Relaxed structures: P-3m1 SnSe2(0001) on C2/c NdNbO4(22-1)

4 cells of SnSe2(0001) on 1 of NdNbO4(22-1), with [1-100] along [1-10]; the film is strained by +2.8% and −0.4% in the plane and −1.0% along its normal. The learned potential PET-MAD placed the film on the substrate, for up to three pairs of terminations. DFT then relaxed up to 6 Å on each side of the interface, with the rest of the substrate held and the rest of the film rigid, and the same atoms of each slab alone.

The interface (12 Nb, 12 Nd, 48 O, 32 Se and 16 Sn atoms), relaxed in r2SCAN+rVV10:
120
Lattice="6.7012 0 0 -0.2422 7.7823 0 0 0 56" pbc="T T F"
O 1.882 7.749 7.116
O 0.384 2.543 8.022
O 4.81 0.501 8.181
O 4.554 3.832 8.318
Nb 5.453 2.19 8.736
Nb 2.528 0.107 8.8
Nd 2.202 3.94 8.8
Nd 5.456 6.121 8.855
O 3.127 6.185 9.217
O 2.953 1.916 9.5
O 0.562 7.513 9.545
O 0.228 4.502 10.112
O 5.679 1.916 10.566
O 5.05 6.453 11.139
O 2.754 4.378 11.168
O 2.803 -0.001 11.525
Nb 3.339 6.097 11.811
Nd 0.347 0.303 11.851
Nd 3.698 2.23 11.938
Nb 0.421 4.203 11.949
O 1.232 2.528 12.385
O 5.404 3.943 12.566
O 1.025 5.896 12.553
O 5.09 0.722 13.29
O 3.557 5.878 13.646
O 0.952 0.647 14.31
O 3.243 2.716 14.29
O 0.698 4.1 14.54
Nb 1.513 2.395 14.865
Nd 4.954 4.345 14.961
Nd 1.624 6.293 15.014
Nb 5.307 0.461 15.11
O 5.88 6.538 15.435
O 3.576 0.14 15.685
O 5.868 2.209 15.665
O 3.02 4.761 16.33
O 1.73 2.134 16.685
O 5.583 4.686 17.35
O 1.173 6.755 17.33
O 5.571 0.357 17.58
Nb 6.144 6.434 17.905
Nd 3.126 0.602 18.001
Nd 6.497 2.55 18.053
Nb 3.237 4.5 18.15
O 4.052 2.795 18.475
O 1.506 4.179 18.724
O 3.798 6.248 18.705
O 1.192 1.017 19.369
O 6.361 6.173 19.725
O 3.754 0.973 20.415
O 6.064 2.943 20.394
O 3.514 4.374 20.615
Nb 4.34 2.692 21.014
Nd 1.064 4.639 21.018
Nd 4.412 6.591 21.108
Nb 1.43 0.771 21.186
O 1.976 6.847 21.456
O 6.402 0.419 21.813
O 1.995 2.51 21.779
O 5.754 4.954 22.284
O 4.509 2.365 22.853
O 1.77 4.923 23.35
O 3.967 7.146 23.423
O 1.682 0.686 23.693
Nb 2.215 6.709 24.026
Nd 6.038 0.773 24.074
Nd 2.533 2.932 24.128
Nb 5.971 4.686 24.109
O 0.149 3.022 24.482
O -0.053 6.377 24.628
O 4.311 4.425 24.795
O 2.498 6.67 25.759
Se 4.682 2.515 27.181
Se 1.283 4.514 27.241
Se 1.37 0.763 27.259
Se 4.664 6.535 27.253
Sn 3.526 4.547 28.729
Sn 3.682 0.67 28.817
Sn 0.285 2.601 28.834
Sn 0.095 6.525 28.815
Se 5.734 4.521 30.324
Se 2.347 6.491 30.312
Se 5.891 0.675 30.407
Se 2.535 2.63 30.363
Se 1.429 0.663 33.378
Se 4.719 2.609 33.378
Se 1.308 4.554 33.378
Se 4.598 6.5 33.378
Sn 3.663 0.667 34.939
Sn 0.251 2.612 34.939
Sn 3.542 4.558 34.939
Sn 0.13 6.503 34.939
Se 5.895 0.674 36.499
Se 2.484 2.619 36.499
Se 5.774 4.565 36.499
Se 2.363 6.51 36.499
Se 1.429 0.663 39.536
Se 4.719 2.609 39.536
Se 1.308 4.554 39.536
Se 4.598 6.5 39.536
Sn 3.663 0.667 41.097
Sn 0.251 2.612 41.097
Sn 3.542 4.558 41.097
Sn 0.13 6.503 41.097
Se 5.895 0.674 42.658
Se 2.484 2.619 42.658
Se 5.774 4.565 42.658
Se 2.363 6.51 42.658
Se 1.422 0.665 45.66
Se 4.712 2.61 45.66
Se 1.301 4.556 45.66
Se 4.591 6.501 45.66
Sn 3.652 0.668 47.219
Sn 0.241 2.614 47.219
Sn 3.531 4.559 47.219
Sn 0.12 6.505 47.219
Se 5.885 0.673 48.772
Se 2.474 2.619 48.772
Se 5.764 4.564 48.772
Se 2.353 6.51 48.772

The strained slab of P-3m1 SnSe2(0001) alone (32 Se and 16 Sn atoms), relaxed in r2SCAN+rVV10:
48
Lattice="6.7012 0 0 -0.2422 7.7823 0 0 0 34.56" pbc="T T F"
Se 1.472 0.746 6.527
Se 4.762 2.691 6.527
Se 1.351 4.637 6.527
Se 4.641 6.583 6.527
Sn 3.705 0.751 8.079
Sn 0.294 2.696 8.079
Sn 3.584 4.642 8.079
Sn 0.173 6.588 8.079
Se 5.935 0.755 9.639
Se 2.524 2.7 9.639
Se 5.814 4.646 9.639
Se 2.403 6.591 9.639
Se 1.462 0.745 12.639
Se 4.752 2.69 12.639
Se 1.341 4.636 12.639
Se 4.631 6.581 12.639
Sn 3.695 0.748 14.2
Sn 0.284 2.694 14.2
Sn 3.574 4.639 14.2
Sn 0.163 6.585 14.2
Se 5.928 0.755 15.761
Se 2.517 2.7 15.761
Se 5.807 4.646 15.761
Se 2.396 6.592 15.761
Se 1.462 0.745 18.797
Se 4.752 2.69 18.797
Se 1.341 4.636 18.797
Se 4.631 6.581 18.797
Sn 3.695 0.748 20.359
Sn 0.284 2.694 20.359
Sn 3.574 4.639 20.359
Sn 0.163 6.585 20.359
Se 5.928 0.755 21.919
Se 2.517 2.7 21.919
Se 5.807 4.646 21.919
Se 2.396 6.592 21.919
Se 1.455 0.746 24.921
Se 4.745 2.692 24.921
Se 1.334 4.637 24.921
Se 4.624 6.583 24.921
Sn 3.684 0.749 26.48
Sn 0.273 2.695 26.48
Sn 3.563 4.64 26.48
Sn 0.152 6.586 26.48
Se 5.917 0.754 28.033
Se 2.506 2.7 28.033
Se 5.796 4.645 28.033
Se 2.385 6.591 28.033
